Relaxed crystal structures

Ca2ScTaO6 (P21/c), relaxed in r2SCAN:
{"group": "P2_1/c", "cell": {"a": 5.487, "b": 5.654, "c": 9.586, "beta": 124.97}, "sites": [["Ca", "4e", 0.2611, 0.0506, 0.7486], ["Sc", "2a", 0, 0, 0], ["Ta", "2d", 0.5, 0, 0.5], ["O", "4e", 0.1602, 0.0336, 0.2572], ["O", "4e", 0.2573, 0.6962, 0.049], ["O", "4e", 0.36, 0.2107, 0.0534]]}

ScAlB2O6 (C2/c), relaxed in r2SCAN:
{"group": "C2/c", "cell": {"a": 8.793, "b": 7.964, "c": 4.813, "beta": 106.55}, "sites": [["Sc", "4e", 0, 0.3258, 0.25], ["Al", "4e", 0, 0.9031, 0.25], ["B", "8f", 0.2898, 0.0924, 0.2313], ["O", "8f", 0.1167, 0.0903, 0.1416], ["O", "8f", 0.365, 0.2478, 0.3377], ["O", "8f", 0.3529, 0.029, 0.9912]]}
